Relaxed point defects in Nb2O5 (C2/m)

Each is one defect in a periodic cell, named by the atoms that it adds and removes. Nearby atoms may have rearranged, and its site needn't be the most stable one. Unless it was free, the lattice is the bulk crystal's, which may come from another functional.

Rh in place of one Nb atom (Nb47O120Rh, charge -2), loosely relaxed in r2SCAN:
168
Lattice="0 11.3991 0 -14.3761 5.6996 0.0047 4.2024 5.6996 14.4938" pbc="T T T"
O -3.104 1.891 0.813
O -1.066 3.789 0.841
O -3.091 5.7 0.803
O -1.066 7.612 0.841
O -3.104 9.509 0.812
O -7.148 5.7 0.9
O -7.175 9.505 0.896
O -1.048 11.4 0.852
O -7.175 13.293 0.896
O -11.401 5.7 1.059
O -11.425 9.503 1.056
O -11.424 13.296 1.057
O -9.083 7.607 1.163
O -9.079 11.4 1.158
O -9.083 15.194 1.164
O -5.06 3.791 1.339
O -13.133 7.605 1.304
O -5.06 7.611 1.339
O -13.149 11.4 1.304
O -13.134 15.195 1.304
Nb -7.001 3.795 1.422
Nb -3.152 3.789 1.408
Nb -10.861 7.603 1.426
Nb -7.001 7.603 1.422
Nb -3.152 7.611 1.408
Nb -10.855 11.399 1.431
Nb -6.977 11.399 1.432
O -5.039 11.4 1.355
Nb -3.117 11.399 1.443
Nb -10.861 15.195 1.426
Nb -13.672 9.498 1.474
Nb -13.672 13.302 1.474
Nb -13.655 17.1 1.517
O -2.817 7.599 3.15
O -2.817 3.801 3.15
O -10.984 7.594 3.239
O -7.221 7.604 3.202
O -10.973 11.398 3.237
O -7.205 11.4 3.206
O -2.791 11.398 3.181
O -10.984 15.203 3.238
O -7.221 15.197 3.202
O 0.562 3.798 3.261
O 0.562 7.603 3.261
O 0.582 11.401 3.286
O -5.084 7.594 4.91
O -5.068 11.401 4.93
O -5.084 15.208 4.911
O -3.012 5.7 5.056
O -11.41 9.501 5.142
O -3.027 9.494 5.088
O -11.41 13.298 5.141
O -3.027 13.306 5.086
O -7.213 5.7 5.163
O 1.198 5.701 5.158
O -7.203 9.498 5.174
O 1.197 9.494 5.203
O -7.202 13.3 5.174
O 1.197 13.307 5.203
O -11.417 17.099 5.174
Nb -10.866 7.603 5.314
Nb -6.949 7.597 5.313
Nb -3.209 7.599 5.348
Nb -10.852 11.401 5.332
Nb -6.916 11.395 5.336
Nb -10.866 15.197 5.314
Nb -6.95 15.193 5.314
Nb -3.209 15.203 5.347
Nb 0.666 3.799 5.394
O -9.067 7.602 5.351
Nb 0.666 7.603 5.394
O -9.056 11.402 5.351
Nb -3.175 11.401 5.398
O -9.067 15.202 5.351
O -1.142 3.798 5.479
O -1.142 7.602 5.479
O -1.138 11.4 5.511
Nb 0.689 11.401 5.555
O -6.776 7.588 7.24
O -3.42 7.565 7.237
O -11.134 11.398 7.222
O -11.148 15.189 7.215
O -6.778 15.212 7.24
O -3.42 15.233 7.237
O -11.148 19.006 7.216
O 0.99 3.833 7.259
O 0.989 7.568 7.259
O -6.771 11.4 7.251
O -3.397 11.4 7.255
O 0.96 11.401 7.353
O -9.021 11.401 9.014
O -9.046 15.207 9.005
O -9.046 18.991 9.003
Nb -6.975 7.596 9.132
O -1.114 7.608 9.105
Nb -10.815 11.398 9.114
O -1.103 11.395 9.147
Nb -10.852 15.196 9.092
Nb -6.975 15.199 9.132
O -1.114 15.185 9.103
Nb -10.851 18.998 9.092
Nb -3.231 7.595 9.165
Nb 0.685 7.597 9.168
Nb -6.918 11.397 9.169
Nb -3.138 11.405 9.211
Nb -3.231 15.214 9.164
Nb 0.684 15.198 9.167
O 1.255 5.699 9.312
O -11.349 9.501 9.315
O -2.978 9.481 9.292
O 1.261 9.472 9.327
O -11.349 13.294 9.315
O -2.977 13.318 9.293
O 1.261 13.325 9.328
O -11.376 17.097 9.335
O -2.931 17.099 9.346
O -7.157 9.492 9.394
O -7.154 13.306 9.393
O -7.178 17.099 9.417
O -5.065 11.397 9.532
Nb 0.695 11.398 9.472
O -5.101 7.571 9.559
O -5.1 15.227 9.558
O 0.772 7.553 11.233
O -10.73 11.399 11.226
O -10.762 15.197 11.218
O 0.771 15.247 11.232
O -10.759 18.998 11.218
O -2.994 7.613 11.285
O -7.295 11.4 11.312
O -2.945 11.397 11.251
O 0.758 11.399 11.312
O -7.399 15.187 11.312
O -2.994 15.183 11.285
O -7.399 19.011 11.312
Nb 3.516 5.699 13.023
Nb 0.645 7.591 13.047
Nb 3.432 9.481 13
Nb 3.433 13.317 13
Nb 0.645 15.206 13.046
Nb -6.883 11.399 13.052
O -5.059 11.397 13.131
Nb -2.86 11.399 13.074
Nb -7.076 15.195 13.055
O -5.17 15.231 13.14
Nb -3.216 15.195 13.064
Nb -7.076 19.002 13.055
O -5.17 18.966 13.142
Nb -3.216 19.002 13.064
O 2.954 7.587 13.192
Rh 0.891 11.399 13.245
O 2.938 11.4 13.22
O 2.954 15.211 13.19
O -1.134 7.577 13.334
O -1.043 11.398 13.29
O -1.134 15.219 13.334
O 1.227 9.44 13.424
O 1.228 13.358 13.422
O 1.234 17.098 13.456
O -3.053 9.473 13.626
O -3.053 13.325 13.626
O -3.047 17.098 13.615
O -9.113 11.399 13.654
O -7.074 13.308 13.696
O -9.165 15.201 13.654
O -7.123 17.098 13.689
O -9.165 18.997 13.655
O -7.075 20.888 13.696

Rh in place of one Nb atom (Nb47O120Rh, atomic moments summing to 1.8 μB), loosely relaxed in r2SCAN:
168
Lattice="0 11.3991 0 -14.3761 5.6996 0.0047 4.2024 5.6996 14.4938" pbc="T T T"
O -3.082 1.895 0.836
O -3.084 5.699 0.847
O -3.082 9.504 0.836
O -1.045 3.801 0.852
O -7.152 5.699 0.877
O -1.045 7.598 0.852
O -7.152 9.495 0.874
O -1.051 11.399 0.873
O -7.152 13.302 0.874
O -11.4 5.699 1.064
O -9.061 7.605 1.138
O -11.405 9.499 1.066
O -11.405 13.298 1.066
O -9.062 15.194 1.139
O -9.061 11.4 1.162
O -5.022 3.798 1.349
O -13.12 7.6 1.31
O -5.022 7.603 1.349
O -13.122 11.399 1.308
O -5.019 11.4 1.32
O -13.12 15.198 1.309
Nb -6.974 3.809 1.416
Nb -10.834 7.598 1.435
Nb -6.973 7.589 1.416
Nb -10.839 11.398 1.442
Nb -6.975 11.398 1.408
Nb -10.834 15.198 1.435
Nb -3.117 3.793 1.461
Nb -3.117 7.605 1.461
Nb -13.646 9.499 1.49
Nb -3.125 11.398 1.468
Nb -13.646 13.299 1.49
Nb -13.645 17.099 1.489
O -2.796 3.742 3.209
O -10.946 7.594 3.245
O -7.208 7.586 3.187
O -2.795 7.657 3.209
O -10.96 11.397 3.25
O -7.154 11.399 3.185
O -2.857 11.399 3.237
O -10.947 15.199 3.245
O -7.206 15.213 3.187
O 0.583 3.802 3.273
O 0.585 7.597 3.273
O 0.591 11.398 3.272
O -5.061 7.63 4.905
O -5.059 15.164 4.905
O -5.019 11.402 5.049
O -7.135 5.698 5.148
O -3.016 5.706 5.129
O -7.174 9.499 5.12
O -7.181 13.298 5.119
O 1.161 5.699 5.187
O -11.41 9.496 5.165
O 1.192 9.497 5.181
O -3.07 9.581 5.209
O -3.067 13.224 5.205
O -11.408 13.299 5.166
O 1.193 13.3 5.179
O -11.433 17.098 5.163
Nb -10.857 7.598 5.33
Nb -6.949 7.609 5.315
Nb -10.823 11.398 5.333
Nb -6.842 11.397 5.297
Rh -3.097 11.409 5.254
Nb -10.856 15.199 5.33
Nb -6.948 15.182 5.315
Nb 0.663 3.797 5.404
O -9.055 7.579 5.376
Nb -3.222 7.607 5.381
Nb 0.663 7.601 5.403
O -9.044 11.399 5.385
Nb 0.661 11.399 5.402
O -9.055 15.223 5.376
Nb -3.219 15.227 5.378
O -1.15 3.734 5.459
O -1.149 7.659 5.458
O -1.138 11.399 5.461
O -6.764 7.615 7.236
O -3.415 7.592 7.245
O -11.166 11.396 7.228
O -6.819 11.399 7.243
O -3.322 11.401 7.17
O -11.16 15.198 7.228
O -6.764 15.181 7.236
O -3.414 15.208 7.243
O -11.16 18.995 7.227
O 0.961 3.798 7.279
O 0.961 7.601 7.279
O 0.973 11.4 7.281
O -9.05 11.399 9.027
Nb -3.213 11.403 9.014
O -9.043 15.197 9.013
O -9.043 18.999 9.014
Nb -6.969 7.602 9.127
Nb -10.842 11.397 9.101
Nb -6.951 11.397 9.123
O -1.104 11.395 9.129
Nb -10.842 15.195 9.105
Nb -6.969 15.191 9.127
Nb -10.842 18.998 9.105
Nb -3.236 7.609 9.199
O -1.114 7.603 9.154
Nb 0.679 7.599 9.184
Nb 0.688 11.398 9.179
Nb -3.236 15.197 9.197
O -1.113 15.192 9.153
Nb 0.68 15.197 9.185
O 1.227 5.699 9.35
O -11.371 9.496 9.326
O -2.972 9.492 9.279
O -11.371 13.299 9.325
O -2.969 13.307 9.279
O -11.363 17.097 9.326
O -2.959 17.098 9.282
O -7.164 9.494 9.41
O 1.24 9.498 9.355
O -7.165 13.302 9.41
O 1.24 13.299 9.355
O -7.165 17.097 9.381
O -5.087 11.399 9.482
O -5.101 7.59 9.583
O -5.101 15.204 9.582
O -10.764 11.397 11.241
O -3 11.399 11.236
O -10.754 15.196 11.237
O -10.754 18.998 11.238
O -2.971 7.589 11.29
O 0.792 7.596 11.27
O -7.379 11.399 11.319
O 0.792 11.4 11.272
O -7.389 15.209 11.315
O -2.973 15.207 11.289
O 0.792 15.203 11.27
O -7.39 18.988 11.315
Nb 3.47 5.697 13.021
Nb 3.472 9.497 13.02
Nb -3.199 11.399 13.002
Nb 3.472 13.297 13.02
Nb 0.662 7.597 13.075
Nb -7.051 11.398 13.054
O -5.147 11.397 13.139
Nb 0.661 11.399 13.075
Nb -7.062 15.199 13.053
O -5.149 15.2 13.146
Nb -3.208 15.195 13.066
Nb 0.662 15.2 13.075
Nb -7.062 18.996 13.053
O -5.149 18.992 13.145
Nb -3.208 19.001 13.067
O 2.948 7.599 13.21
O 2.947 11.397 13.206
O 2.948 15.196 13.21
O -1.114 7.597 13.349
O -1.119 11.397 13.333
O -1.114 15.197 13.348
O 1.227 9.498 13.46
O 1.227 13.299 13.459
O 1.229 17.098 13.464
O -3.024 9.502 13.58
O -3.023 13.295 13.58
O -3.025 17.098 13.6
O -9.136 11.397 13.669
O -7.091 13.301 13.687
O -9.133 15.199 13.665
O -7.088 17.097 13.692
O -9.133 18.994 13.665
O -7.091 20.894 13.687

Rh in place of one Nb atom (Nb47O120Rh, charge +2, atomic moments summing to 1.8 μB), loosely relaxed in r2SCAN:
168
Lattice="0 11.3991 0 -14.3761 5.6996 0.0047 4.2024 5.6996 14.4938" pbc="T T T"
O -3.081 1.893 0.839
O -7.142 5.702 0.85
O -3.084 5.704 0.842
O -3.081 9.512 0.837
O -1.033 3.805 0.851
O -1.034 7.602 0.851
O -7.142 9.505 0.858
O -1.047 11.403 0.878
O -7.142 13.299 0.857
O -11.395 5.702 1.065
O -9.049 7.6 1.148
O -11.388 9.501 1.068
O -11.388 13.303 1.068
O -9.05 15.207 1.149
O -9.043 11.403 1.163
O -5.02 3.804 1.345
O -13.109 7.6 1.316
O -5.02 7.604 1.344
O -13.103 11.403 1.304
O -5.009 11.404 1.305
O -13.109 15.204 1.315
Nb -6.965 3.789 1.427
Nb -3.108 3.793 1.445
Nb -10.825 7.6 1.445
Nb -6.965 7.613 1.427
Nb -3.107 7.613 1.445
Nb -10.823 11.402 1.446
Nb -6.961 11.401 1.404
Nb -10.826 15.204 1.445
Nb -13.634 9.504 1.49
Nb -3.112 11.401 1.49
Nb -13.634 13.301 1.49
Nb -13.643 17.102 1.502
O -2.791 3.737 3.197
O -7.201 7.588 3.194
O -2.791 7.67 3.198
O -7.13 11.401 3.185
O -7.201 15.208 3.195
O 0.597 3.811 3.274
O -10.941 7.593 3.256
O 0.597 7.597 3.273
O -10.945 11.401 3.257
O -2.87 11.395 3.267
O 0.568 11.402 3.286
O -10.943 15.209 3.256
O -5.069 7.693 4.889
O -5.069 15.107 4.891
O -5.027 11.393 5.038
O -3.06 5.699 5.112
O -7.212 9.502 5.111
O -3.086 13.176 5.14
O -7.21 13.287 5.116
O -7.078 5.696 5.154
O 1.154 5.704 5.198
O -11.419 9.499 5.178
O 1.18 9.505 5.192
O -3.077 9.625 5.153
O -11.42 13.304 5.178
O 1.183 13.302 5.191
O -11.465 17.101 5.182
Nb -10.863 7.599 5.337
Nb -6.969 7.602 5.323
Nb -3.235 7.572 5.333
Nb -10.838 11.402 5.334
Nb -6.898 11.382 5.291
Nb -10.864 15.206 5.337
Nb -6.97 15.165 5.323
Nb -3.233 15.223 5.332
O -1.17 3.712 5.425
Nb 0.649 3.799 5.397
O -9.055 7.551 5.382
Nb 0.647 7.609 5.397
O -1.171 7.689 5.424
O -9.046 11.402 5.409
Rh -3.147 11.401 5.365
Nb 0.647 11.404 5.406
O -9.055 15.251 5.381
O -1.183 11.403 5.482
O -3.366 11.408 7.111
O -6.753 7.631 7.236
O -3.411 7.648 7.181
O -11.176 11.401 7.232
O -6.778 11.392 7.233
O -11.153 15.199 7.234
O -6.754 15.156 7.237
O -3.407 15.15 7.181
O -11.153 19.003 7.234
O 0.911 3.809 7.283
O 0.911 7.599 7.283
O 0.927 11.404 7.28
O -2.991 9.545 8.988
O -9.047 11.406 9.005
O -2.986 13.262 8.998
O -9.021 15.202 9.014
O -3.04 17.103 9.035
O -9.021 19.004 9.014
Nb -6.96 7.589 9.127
Nb -10.858 11.403 9.1
Nb -7.009 11.381 9.102
Nb -10.828 15.201 9.111
Nb -6.961 15.173 9.127
Nb -10.828 19.004 9.112
Nb -3.219 7.626 9.172
O -1.129 7.604 9.225
Nb 0.68 7.606 9.19
O -1.097 11.397 9.22
Nb 0.7 11.403 9.196
Nb -3.219 15.19 9.17
O -1.128 15.2 9.225
Nb 0.68 15.2 9.191
O -11.373 9.502 9.318
O 1.248 9.501 9.346
O -11.374 13.304 9.318
O 1.247 13.307 9.346
O -11.355 17.102 9.315
O 1.233 5.704 9.351
O -7.14 9.503 9.423
Nb -3.201 11.406 9.379
O -7.138 13.288 9.424
O -7.098 17.095 9.374
O -5.078 11.403 9.507
O -5.072 7.644 9.571
O -5.072 15.161 9.569
O -2.976 7.642 11.238
O -10.747 11.402 11.235
O -10.743 15.201 11.235
O -2.977 15.165 11.238
O -10.742 19.002 11.235
O 0.824 7.607 11.272
O -7.362 11.398 11.319
O -2.977 11.401 11.305
O 0.839 11.404 11.275
O -7.368 15.216 11.312
O 0.825 15.203 11.272
O -7.368 18.98 11.313
Nb 3.473 5.702 13.016
Nb 3.486 9.503 13.021
Nb 3.486 13.3 13.021
Nb -3.193 15.202 13.038
Nb -3.193 19.003 13.039
Nb 0.674 7.6 13.074
Nb -7.079 11.4 13.062
Nb 0.672 11.403 13.078
Nb -7.047 15.203 13.052
O -5.124 15.194 13.129
Nb 0.674 15.205 13.073
Nb -7.048 18.997 13.052
O -5.123 19.006 13.128
O 2.96 7.603 13.212
O -5.13 11.4 13.162
Nb -3.225 11.403 13.151
O 2.962 11.402 13.212
O 2.96 15.2 13.212
O -1.113 7.599 13.32
O -1.114 11.402 13.312
O -1.113 15.202 13.32
O 1.234 9.501 13.469
O 1.234 13.304 13.468
O 1.243 17.102 13.457
O -3.019 9.498 13.594
O -3.019 13.305 13.594
O -3.026 17.101 13.554
O -9.126 11.401 13.669
O -7.068 13.301 13.684
O -9.114 15.201 13.661
O -7.056 17.1 13.692
O -9.114 19 13.661
O -7.068 20.9 13.684

Rh in place of one Nb atom (Nb47O120Rh, charge -1, atomic moments summing to 0.9 μB), loosely relaxed in r2SCAN:
168
Lattice="0 11.3991 0 -14.3761 5.6996 0.0047 4.2024 5.6996 14.4938" pbc="T T T"
O -3.11 5.7 0.75
O -3.099 1.893 0.811
O -1.07 3.81 0.831
O -1.07 7.591 0.831
O -3.099 9.507 0.811
O -1.046 11.4 0.844
O -7.129 5.7 0.896
O -7.171 9.505 0.897
O -7.171 13.294 0.897
O -11.408 5.699 1.062
O -11.427 9.502 1.057
O -11.427 13.296 1.057
O -9.081 7.595 1.162
O -9.076 11.401 1.162
O -9.082 15.205 1.162
O -5.055 3.796 1.34
O -13.139 7.606 1.301
O -5.054 7.607 1.34
O -13.146 11.399 1.306
O -13.139 15.193 1.3
Nb -7.003 3.793 1.426
Nb -3.153 3.78 1.406
Nb -10.86 7.602 1.428
Nb -7.003 7.607 1.427
Nb -3.152 7.62 1.406
Nb -10.852 11.398 1.434
Nb -6.976 11.399 1.434
O -5.033 11.4 1.353
Nb -3.116 11.399 1.438
Nb -10.861 15.195 1.428
Nb -13.674 9.501 1.474
Nb -13.673 13.298 1.474
Nb -13.654 17.099 1.522
O -2.812 3.816 3.146
O -2.811 7.583 3.146
O -10.986 7.594 3.239
O -7.219 7.611 3.204
O -10.969 11.397 3.24
O -7.196 11.4 3.209
O -2.78 11.4 3.176
O -10.986 15.202 3.239
O -7.22 15.189 3.203
O 0.558 3.796 3.259
O 0.559 7.604 3.259
O 0.577 11.4 3.29
O -5.08 7.597 4.909
O -5.059 11.397 4.928
O -5.081 15.204 4.91
O -3.01 5.701 5.069
O -11.405 9.501 5.145
O -3.017 9.497 5.068
O -11.405 13.297 5.145
O -3.019 13.304 5.068
O -7.203 5.698 5.159
O 1.2 5.7 5.158
O -7.199 9.499 5.181
O 1.198 9.496 5.205
O -7.197 13.296 5.181
O 1.198 13.304 5.205
O -11.418 17.098 5.175
Nb -10.861 7.603 5.313
O -9.063 7.599 5.35
Nb -6.946 7.591 5.318
Nb -3.208 7.604 5.348
Nb -10.844 11.4 5.332
Nb -6.91 11.39 5.333
Nb -10.861 15.196 5.313
O -9.063 15.203 5.349
Nb -6.946 15.189 5.318
Nb -3.209 15.207 5.348
Nb 0.667 3.8 5.389
Nb 0.667 7.601 5.39
O -9.049 11.402 5.361
Nb -3.164 11.405 5.365
O -1.139 3.795 5.481
O -1.138 7.602 5.481
O -1.13 11.399 5.517
Nb 0.696 11.4 5.549
O -6.778 7.586 7.242
O -3.416 7.591 7.237
O -11.128 11.398 7.227
O -3.39 11.401 7.249
O -11.145 15.195 7.217
O -6.779 15.212 7.242
O -3.416 15.211 7.236
O -11.146 19.001 7.217
O 0.998 3.831 7.257
O 0.997 7.57 7.257
O -6.737 11.398 7.258
O 0.961 11.4 7.364
O -9.013 11.4 9.025
O -9.043 15.203 9.014
O -9.043 18.996 9.013
Nb -6.971 7.592 9.134
O -1.113 7.604 9.099
Nb -10.815 11.398 9.113
Nb -10.849 15.197 9.09
Nb -6.971 15.197 9.134
O -1.113 15.191 9.098
Nb -10.848 18.998 9.09
Nb -3.227 7.606 9.164
Nb 0.685 7.595 9.158
Nb -6.926 11.394 9.158
Nb -3.184 11.41 9.171
O -1.095 11.397 9.176
Nb -3.227 15.214 9.164
Nb 0.685 15.202 9.157
O 1.259 5.7 9.314
O -11.347 9.501 9.322
O -2.97 9.494 9.312
O 1.256 9.477 9.327
O -11.348 13.295 9.322
O -2.969 13.309 9.313
O 1.256 13.321 9.328
O -11.374 17.098 9.34
O -2.947 17.101 9.329
O -7.148 9.495 9.397
Nb 0.693 11.399 9.434
O -7.147 13.301 9.396
O -7.17 17.098 9.42
O -5.097 7.582 9.557
O -5.058 11.399 9.59
O -5.097 15.217 9.556
O 0.763 7.555 11.229
O -10.735 11.399 11.232
O -10.768 15.206 11.226
O 0.763 15.245 11.229
O -10.767 18.99 11.225
O -2.996 7.605 11.285
O -7.302 11.4 11.321
O -2.879 11.399 11.281
O 0.79 11.4 11.332
O -7.397 15.186 11.314
O -2.996 15.194 11.285
O -7.398 19.011 11.314
Nb 3.515 5.699 13.024
Nb 0.633 7.585 13.038
Nb 3.428 9.473 13.003
Nb 3.429 13.324 13.003
Nb 0.633 15.213 13.037
Nb -6.899 11.398 13.054
O -5.048 11.397 13.125
Nb -2.939 11.4 13.072
Nb -7.078 15.196 13.057
O -5.172 15.226 13.146
Nb -3.224 15.2 13.062
Nb -7.078 19 13.057
O -5.172 18.969 13.146
Nb -3.224 18.998 13.062
O 2.945 7.59 13.191
Rh 0.848 11.4 13.228
O 2.861 11.399 13.197
O 2.946 15.207 13.19
O -1.141 7.574 13.334
O -1.023 11.399 13.347
O -1.141 15.222 13.334
O 1.204 9.443 13.418
O 1.205 13.355 13.417
O 1.228 17.098 13.457
O -3.054 9.478 13.62
O -9.11 11.399 13.647
O -3.054 13.32 13.62
O -3.051 17.099 13.617
O -7.075 13.303 13.695
O -9.17 15.21 13.651
O -7.121 17.098 13.688
O -9.17 18.986 13.651
O -7.075 20.892 13.694

Rh in place of one Nb atom (Nb47O120Rh, charge +1, atomic moments summing to 2.7 μB), loosely relaxed in r2SCAN:
168
Lattice="0 11.3991 0 -14.3761 5.6996 0.0047 4.2024 5.6996 14.4938" pbc="T T T"
O -3.07 1.896 0.831
O -1.039 3.803 0.848
O -3.082 5.702 0.845
O -1.039 7.602 0.848
O -3.07 9.509 0.83
O -7.14 5.701 0.867
O -7.137 9.5 0.879
O -1.042 11.402 0.858
O -7.137 13.302 0.878
O -11.395 5.701 1.051
O -9.053 7.608 1.143
O -11.394 9.502 1.067
O -11.394 13.3 1.067
O -9.053 15.197 1.144
O -9.037 11.402 1.206
O -5.016 3.797 1.341
O -13.114 7.601 1.31
O -5.016 7.609 1.341
O -13.112 11.401 1.307
O -4.996 11.403 1.283
O -13.114 15.201 1.309
Nb -6.966 3.811 1.415
Nb -10.828 7.6 1.433
Nb -6.966 7.59 1.415
Nb -10.825 11.401 1.446
Nb -6.949 11.4 1.412
Nb -10.828 15.201 1.433
Nb -3.109 3.795 1.459
Nb -3.109 7.61 1.46
Nb -13.64 9.503 1.487
Nb -3.106 11.401 1.457
Nb -13.64 13.3 1.487
Nb -13.641 17.101 1.486
O -2.802 3.738 3.21
O -10.95 7.586 3.244
O -7.196 7.575 3.189
O -2.802 7.669 3.21
O -7.058 11.399 3.206
O -2.864 11.399 3.24
O -10.951 15.213 3.244
O -7.196 15.223 3.189
O 0.585 3.808 3.271
O 0.587 7.597 3.271
O -10.966 11.4 3.255
O 0.563 11.401 3.269
O -5.072 7.659 4.915
O -5.07 15.14 4.915
O -4.981 11.401 5.048
O -3.049 5.708 5.115
O -7.201 9.507 5.109
O -7.204 13.287 5.11
O -7.13 5.697 5.166
O 1.175 5.702 5.186
O -11.415 9.498 5.162
O 1.174 9.504 5.178
O -3.074 9.582 5.212
O -3.075 13.227 5.202
O -11.414 13.304 5.162
O 1.176 13.3 5.177
O -11.47 17.1 5.167
Nb -10.866 7.597 5.325
Nb -6.96 7.6 5.311
Nb -10.853 11.401 5.334
Nb -6.956 11.39 5.339
Rh -3.137 11.409 5.257
Nb -10.865 15.205 5.325
Nb -6.958 15.179 5.31
Nb 0.654 3.799 5.396
O -9.061 7.572 5.367
Nb -3.227 7.598 5.383
Nb 0.654 7.605 5.396
O -9.046 11.4 5.392
O -1.195 11.403 5.431
Nb 0.644 11.402 5.394
O -9.061 15.231 5.367
Nb -3.224 15.233 5.379
O -1.16 3.749 5.452
O -1.159 7.649 5.452
O -6.777 7.63 7.23
O -3.407 7.602 7.242
O -11.176 11.4 7.218
O -6.741 11.395 7.223
O -3.312 11.407 7.161
O -11.162 15.205 7.221
O -6.775 15.158 7.23
O -3.405 15.202 7.24
O -11.161 18.995 7.221
O 0.957 3.802 7.27
O 0.957 7.603 7.27
O 0.91 11.402 7.263
O -9.029 11.402 8.954
Nb -3.193 11.413 9.034
O -9.039 15.209 9.01
O -9.039 18.999 9.012
Nb -6.97 7.586 9.123
Nb -10.822 11.402 9.095
Nb -10.839 15.2 9.1
Nb -6.97 15.176 9.123
Nb -10.839 19.003 9.101
Nb -3.229 7.617 9.205
O -1.11 7.602 9.155
Nb 0.684 7.598 9.177
Nb -6.94 11.381 9.159
O -1.102 11.398 9.171
Nb 0.694 11.402 9.196
Nb -3.229 15.206 9.203
O -1.11 15.202 9.154
Nb 0.684 15.206 9.178
O 1.244 5.703 9.342
O -11.359 9.503 9.313
O -2.961 9.502 9.269
O 1.243 9.503 9.341
O -11.358 13.3 9.313
O -2.956 13.307 9.272
O 1.242 13.302 9.34
O -11.372 17.101 9.305
O -2.963 17.103 9.263
O -7.165 9.498 9.41
O -7.169 13.293 9.41
O -7.149 17.095 9.367
O -5.079 11.404 9.486
O -5.098 7.608 9.568
O -5.098 15.195 9.566
O -10.723 11.401 11.222
O -3.012 11.402 11.229
O -10.753 15.208 11.229
O -10.754 18.992 11.23
O -2.975 7.587 11.286
O 0.804 7.602 11.262
O -7.369 11.399 11.308
O 0.817 11.403 11.27
O -7.373 15.213 11.311
O -2.977 15.217 11.286
O 0.804 15.204 11.262
O -7.374 18.985 11.311
Nb 3.483 5.701 13.005
Nb 3.479 9.502 13.015
Nb -3.193 11.401 13.004
Nb 3.479 13.299 13.015
Nb 0.67 7.6 13.067
Nb -7.044 11.4 13.054
O -5.143 11.399 13.141
Nb 0.67 11.402 13.078
Nb -7.054 15.203 13.052
Nb -3.201 15.2 13.068
Nb 0.67 15.203 13.067
Nb -7.054 18.997 13.052
Nb -3.201 19.002 13.069
O 2.958 7.601 13.196
O 2.955 11.401 13.208
O -5.14 15.203 13.154
O 2.958 15.201 13.196
O -5.14 18.995 13.153
O -1.107 7.599 13.337
O -1.113 11.399 13.315
O -1.108 15.2 13.337
O 1.234 9.5 13.457
O 1.234 13.303 13.457
O 1.24 17.101 13.456
O -3.02 9.504 13.579
O -3.02 13.297 13.579
O -3.021 17.1 13.61
O -9.128 11.4 13.663
O -7.082 13.302 13.683
O -9.124 15.203 13.66
O -7.072 17.1 13.698
O -9.125 18.996 13.66
O -7.082 20.897 13.683
